Relaxed surfaces of B2O3 (Cc)

Miller indices refer to the conventional cell with roughly a = 7.8 Å, b = 4.5 Å, c = 4.9 Å, beta = 122.1°. A slab's termination, or an adsorbate's site, needn't be the most stable one. Unless it was free, the lattice is the bulk crystal's, which may come from another functional.

A (201) slab (20 B and 30 O atoms), relaxed in r2SCAN with the first 20 atoms held:
50
Lattice="4.4901 0 0 2.245 7.6165 0 0 0 23.8263" pbc="T T F"
O 4.389 4.894 9.887
B 4.053 1.974 10.023
O 0.538 0.809 10.156
B 1.982 0.852 10.682
O 1.681 3.579 10.79
O 4.591 7.031 10.937
B 4.927 4.111 11.073
O 3.952 2.946 11.206
B 2.508 2.989 11.732
O 2.809 5.716 11.84
O 2.144 1.551 11.987
B 4.053 6.248 12.123
O 5.028 5.083 12.256
B 1.982 5.126 12.782
O 3.926 0.236 12.889
O 2.346 3.688 13.037
B 2.682 0.768 13.173
O 3.952 7.219 13.306
B 2.508 7.263 13.832
O 5.054 2.373 13.939
O 3.833 2.581 6.549
O 1.58 2.239 7.017
B 2.673 2.912 7.09
B 4.759 1.942 7.407
O 5.132 4.719 7.661
O 4.494 0.612 7.76
O 2.843 4.222 8.007
B 1.782 5.109 8.24
B 4.246 4.151 8.592
O 3.99 6.905 8.647
B 2.8 7.575 8.812
O 4.522 2.766 8.869
O 6.226 6.197 9.134
B 4.781 6.33 9.604
O 2.799 1.445 9.759
O 2.104 5.816 14.117
B 1.816 2.861 14.222
O 2.785 1.711 14.362
B 4.203 1.932 14.941
B 2.713 4.808 14.943
O 4.022 4.818 15.102
O 0.184 0.337 15.204
O 1.884 3.801 15.341
O 4.254 2.644 16.169
B 4.544 3.991 16.164
B 2.15 7.221 16.401
O 5.335 7.161 16.784
B 4.439 6.157 17.027
O 3.093 6.512 17.057
O 4.79 4.835 17.242
